Relaxed crystal structures

ZnGaPS (Pmm2), relaxed in r2SCAN:
{"group": "Pmm2", "cell": {"a": 3.837, "b": 3.876, "c": 5.4}, "sites": [["Zn", "1a", 0, 0, 0], ["Ga", "1d", 0.5, 0.5, 0.4723], ["P", "1b", 0, 0.5, 0.2339], ["S", "1c", 0.5, 0, 0.7328]]}
